Relaxed structures: In0.5Ga0.5As/In0.25Al0.5625Ga0.1875As on In0.375Ga0.625As(001)

Each layer is strained to the substrate's lattice, and an alloy is one quasirandom cell.

Bulk In0.5Ga0.5As, strained in its (001) plane (16 As, 8 Ga and 8 In atoms), relaxed in r2SCAN+rVV10:
32
Lattice="8.2222 0 0 0 8.2222 0 0 0 11.8403" pbc="T T T"
Ga 4.142 4.142 0.686
Ga 8.184 4.15 0.673
Ga 4.151 8.184 0.698
In 8.188 8.189 0.689
As 2.051 4.114 1.991
As 2.164 0.004 2.104
As 6.163 4.212 2.107
As 6.061 8.118 2.221
In 2.099 2.098 3.647
In 2.091 6.131 3.642
Ga 6.126 6.126 3.642
In 6.13 2.09 3.654
As 8.113 6.165 5.057
As 0.006 2.05 5.18
As 4.216 6.061 5.18
As 4.113 2.164 5.303
In 8.187 4.149 6.707
Ga 4.151 4.152 6.717
In 4.148 8.187 6.718
In 8.18 8.179 6.713
As 2.16 4.218 8.139
As 6.065 4.115 8.252
As 2.052 8.113 8.256
As 6.164 0.004 8.369
In 2.089 2.09 9.671
Ga 6.128 2.094 9.687
Ga 2.094 6.127 9.664
Ga 6.135 6.135 9.674
As 0.003 6.064 10.992
As 8.117 2.161 11.1
As 4.116 6.163 11.101
As 4.213 2.052 11.208

Bulk In0.25Al0.5625Ga0.1875As, strained in its (001) plane (9 Al, 16 As, 3 Ga and 4 In atoms), relaxed in r2SCAN+rVV10:
32
Lattice="8.2222 0 0 0 8.2222 0 0 0 11.4309" pbc="T T T"
Ga 0.013 4.166 0.684
Al 4.096 4.156 0.685
In 0.015 8.178 0.692
Al 4.096 8.173 0.691
As 2.056 4.221 2.079
As 6.166 4.206 2.059
As 6.071 8.131 2.143
As 2.155 8.118 2.168
In 2.069 2.08 3.596
In 6.154 2.078 3.595
Al 2.068 6.148 3.592
Ga 6.153 6.15 3.589
As 4.096 6.149 5.003
As 0.012 6.171 4.981
As 0 2.055 5.173
As 4.112 2.056 5.201
Al 4.098 4.151 6.448
Ga 0.016 4.16 6.451
Al 0.015 8.178 6.46
Al 4.096 8.169 6.46
As 6.155 4.217 7.777
As 6.167 8.112 7.799
As 2.072 4.124 7.86
As 2.055 8.21 7.885
Al 2.073 2.073 9.272
In 6.147 2.069 9.265
Al 2.071 6.152 9.26
Al 6.151 6.15 9.259
As -0.001 6.076 10.58
As 0.094 2.153 10.715
As 4.111 6.164 10.667
As 4.014 2.052 10.803

A superlattice of the two layers (12 Al, 48 As, 17 Ga and 19 In atoms), relaxed in r2SCAN:
96
Lattice="8.2222 0 0 0 8.2222 0 0 0 34.9067" pbc="T T T"
Ga 4.128 4.159 0.746
Ga 8.191 4.17 0.701
Ga 4.135 8.158 0.727
In 8.194 8.159 0.754
As 2.041 4.146 2.047
As 6.167 4.212 2.138
As 2.169 8.199 2.16
As 6.048 8.11 2.252
In 2.099 2.1 3.665
In 6.132 2.088 3.679
In 2.088 6.132 3.721
Ga 6.123 6.121 3.676
As 8.101 6.164 5.104
As 0.008 2.047 5.205
As 4.226 6.059 5.227
As 4.113 2.166 5.326
In 8.187 4.14 6.739
In 4.15 8.193 6.747
In 8.177 8.182 6.745
Ga 4.157 4.146 6.751
As 2.163 4.216 8.166
As 6.067 4.112 8.285
As 2.052 8.112 8.28
As 6.165 0.007 8.399
In 2.09 2.087 9.692
Ga 6.13 2.093 9.714
Ga 2.097 6.128 9.688
Ga 6.14 6.137 9.701
As 0.007 6.06 11.019
As 8.119 2.168 11.12
As 4.118 6.168 11.125
As 4.215 2.044 11.226
Ga 4.143 4.136 12.528
Ga 8.185 4.146 12.545
In 8.193 8.194 12.535
Ga 4.157 8.187 12.571
As 2.069 4.101 13.841
As 2.154 0.02 13.96
As 6.145 4.209 13.964
As 6.086 8.12 14.083
In 2.106 2.103 15.52
In 6.128 2.093 15.515
In 2.097 6.131 15.462
Ga 6.123 6.123 15.496
As 8.134 6.072 16.889
As 4.199 6.147 17.024
As 0.001 2.163 17.052
As 4.122 2.065 17.19
Ga 8.201 4.175 18.436
In 8.205 8.174 18.431
Al 4.131 4.161 18.474
Al 4.135 8.167 18.452
As 2.048 4.231 19.805
As 6.174 4.215 19.859
As 2.151 8.113 19.878
As 6.078 8.127 19.931
In 2.066 2.079 21.314
Al 2.066 6.154 21.324
In 6.158 2.078 21.367
Ga 6.159 6.155 21.372
As 0.026 6.175 22.735
As 4.085 6.153 22.752
As 0.015 2.056 22.919
As 4.097 2.059 22.942
Ga 0.022 4.16 24.195
Al 4.09 4.152 24.19
Al 0.021 8.182 24.201
Al 4.088 8.173 24.199
As 6.154 4.218 25.512
As 6.167 8.114 25.526
As 2.072 4.125 25.605
As 2.053 8.213 25.622
Al 2.069 2.07 27.003
In 6.147 2.065 26.996
Al 2.067 6.157 26.989
Al 6.151 6.156 26.988
As 0.001 6.083 28.311
As 0.095 2.147 28.447
As 4.106 6.174 28.384
As 4.009 2.043 28.522
Ga 0.017 4.165 29.835
Al 4.087 4.155 29.805
In 0.022 8.178 29.865
Al 4.087 8.172 29.852
As 2.074 4.22 31.221
As 6.145 4.201 31.165
As 6.063 8.127 31.293
As 2.16 8.121 31.354
In 6.13 2.092 32.714
Ga 6.127 6.123 32.705
In 2.092 2.099 32.769
Al 2.08 6.129 32.751
As 8.204 6.08 34.058
As 4.117 6.137 34.169
As 8.196 2.141 34.268
As 4.139 2.062 34.377
